Relaxed structures: I-42d CaGeN2(110) on P2/c LuTaO4(010)

1 cell of CaGeN2(110) on 1 of LuTaO4(010), with [1-11] along [100]; the film is strained by −0.5% and −4.1% in the plane and +2.4% along its normal. The learned potential PET-MAD placed the film on the substrate, for up to three pairs of terminations. DFT then relaxed up to 6 Å on each side of the interface, with the rest of the substrate held and the rest of the film rigid, and the same atoms of each slab alone.

The interface (10 Ca, 10 Ge, 8 Lu, 20 N, 32 O and 8 Ta atoms), relaxed in r2SCAN+rVV10:
88
Lattice="5.0207 0 0 0.5282 5.1611 0 0 0 53.76" pbc="T T F"
O 3.636 0.193 6.536
O 1.648 2.394 6.536
Lu 5.413 3.873 7.498
Ta 2.639 1.291 7.623
O 1.308 0.048 8.385
O 3.975 2.532 8.387
O 1.597 2.609 9.2
O 4.214 5.131 9.201
Ta 2.906 3.87 9.891
Lu 0.132 1.291 10.251
O 4.074 3.035 11.072
O 1.737 4.706 11.07
O 3.833 0.47 11.959
O 1.452 2.11 11.959
Lu 0.396 3.871 12.77
Ta 2.642 1.29 13.148
O 3.954 2.581 13.859
O 1.859 5.16 13.859
O 3.689 0.001 14.576
O 1.595 2.58 14.576
Ta 2.906 3.871 15.287
Lu 0.132 1.29 15.665
O 4.097 3.051 16.476
O 1.716 4.691 16.476
O 3.833 0.47 17.332
O 1.452 2.11 17.332
Lu 0.396 3.871 18.143
Ta 2.642 1.29 18.521
O 3.954 2.581 19.233
O 1.859 5.16 19.233
O 3.689 0.001 19.949
O 1.595 2.58 19.949
Ta 2.906 3.871 20.66
Lu 0.132 1.29 21.038
O 4.097 3.051 21.849
O 1.716 4.691 21.849
O 3.845 0.494 22.709
O 1.452 2.091 22.828
Lu 5.394 3.882 23.511
Ta 2.666 1.233 23.957
O 2.073 4.885 24.439
O 4.023 2.522 24.671
O 4.384 5.085 25.328
O 1.702 2.37 25.62
Ta 2.987 3.808 26.031
Lu 5.004 1.245 26.591
O 2.062 5.048 27.023
O 4.121 3.183 27.399
N 4.504 0.844 28.761
Ca 2.013 0.066 29.153
Ge 4.77 2.514 29.338
N 1.407 3.21 29.558
N 3.925 3.083 30.838
Ca 4.517 0.006 31.09
Ge 2.16 2.657 31.157
N 1.658 0.896 31.439
N 1.883 3.483 32.805
Ge 1.959 0.071 33.091
Ca 4.65 2.673 33.104
N 3.744 0.46 33.387
N 1.221 0.485 34.746
Ge 4.459 0.07 35.059
Ca 2.163 2.696 35.061
N 4.424 3.475 35.367
N 4.16 0.894 36.714
Ca 1.898 0.114 37.02
Ge 4.724 2.65 37.023
N 1.486 3.065 37.335
N 3.995 3.066 38.682
Ca 4.409 0.115 38.997
Ge 2.213 2.651 38.995
N 1.65 0.894 39.303
N 1.913 3.475 40.65
Ge 1.95 0.07 40.959
Ca 4.673 2.695 40.956
N 3.732 0.484 41.271
N 1.224 0.47 42.619
Ge 4.466 0.07 42.938
Ca 2.171 2.65 42.883
N 4.402 3.481 43.211
N 4.172 0.892 44.613
Ge 4.717 2.658 44.849
Ca 2.478 5.157 44.912
N 1.472 3.043 45.096
N 3.974 3.21 46.477
Ge 2.331 2.426 46.563
Ca 4.37 0.213 47.08
N 1.928 0.845 47.194

The slab of P2/c LuTaO4(010) alone (8 Lu, 32 O and 8 Ta atoms), relaxed in r2SCAN+rVV10:
48
Lattice="5.0207 0 0 0.5282 5.1611 0 0 0 34.56" pbc="T T F"
O 3.636 0.193 6.912
O 1.648 2.394 6.912
Lu 5.413 3.873 7.873
Ta 2.639 1.291 7.998
O 1.308 0.048 8.761
O 3.975 2.532 8.762
O 1.597 2.609 9.575
O 4.214 5.131 9.576
Ta 2.906 3.87 10.267
Lu 0.132 1.291 10.626
O 4.074 3.035 11.448
O 1.737 4.706 11.446
O 3.833 0.47 12.334
O 1.452 2.11 12.334
Lu 0.396 3.871 13.145
Ta 2.642 1.29 13.524
O 3.954 2.581 14.235
O 1.859 5.16 14.235
O 3.689 0.001 14.951
O 1.595 2.58 14.951
Ta 2.906 3.871 15.662
Lu 0.132 1.29 16.041
O 4.097 3.051 16.852
O 1.716 4.691 16.852
O 3.833 0.47 17.707
O 1.452 2.11 17.707
Lu 0.396 3.871 18.518
Ta 2.642 1.29 18.897
O 3.954 2.581 19.608
O 1.859 5.16 19.608
O 3.689 0.001 20.324
O 1.595 2.58 20.324
Ta 2.906 3.871 21.035
Lu 0.132 1.29 21.414
O 4.097 3.051 22.225
O 1.716 4.691 22.225
O 3.824 0.453 23.088
O 1.461 2.128 23.088
Lu 0.396 3.871 23.909
Ta 2.643 1.29 24.256
O 1.327 0.028 24.948
O 3.959 2.552 24.948
O 1.565 2.626 25.755
O 4.248 5.114 25.755
Ta 2.907 3.87 26.515
Lu 0.132 1.29 26.619
O 3.905 2.758 27.586
O 1.909 4.983 27.586

The strained slab of I-42d CaGeN2(110) alone (10 Ca, 10 Ge and 20 N atoms), relaxed in r2SCAN+rVV10:
40
Lattice="5.0207 0 0 0.5282 5.1611 0 0 0 32" pbc="T T F"
N 4.421 0.857 6.824
Ca 1.837 0.233 6.945
Ge 4.828 2.446 7.443
N 1.454 3.233 7.528
N 3.977 3.044 8.921
Ca 4.443 0.017 9.102
Ge 2.195 2.676 9.158
N 1.657 0.905 9.387
N 1.871 3.501 10.794
Ge 1.938 0.09 11.068
Ca 4.666 2.667 11.132
N 3.717 0.487 11.387
N 1.204 0.505 12.737
Ge 4.443 0.09 13.05
Ca 2.146 2.716 13.052
N 4.408 3.495 13.358
N 4.143 0.914 14.705
Ca 1.881 0.134 15.012
Ge 4.707 2.67 15.014
N 1.469 3.084 15.326
N 3.978 3.085 16.673
Ca 4.392 0.135 16.988
Ge 2.196 2.671 16.986
N 1.633 0.914 17.294
N 1.897 3.494 18.641
Ge 1.933 0.089 18.95
Ca 4.656 2.714 18.948
N 3.716 0.504 19.262
N 1.207 0.49 20.61
Ge 4.449 0.089 20.93
Ca 2.154 2.67 20.874
N 4.385 3.501 21.202
N 4.155 0.911 22.604
Ge 4.701 2.678 22.84
Ca 1.933 0.015 22.903
N 1.456 3.062 23.088
N 3.957 3.23 24.468
Ge 2.315 2.446 24.554
Ca 4.353 0.233 25.071
N 1.912 0.865 25.185
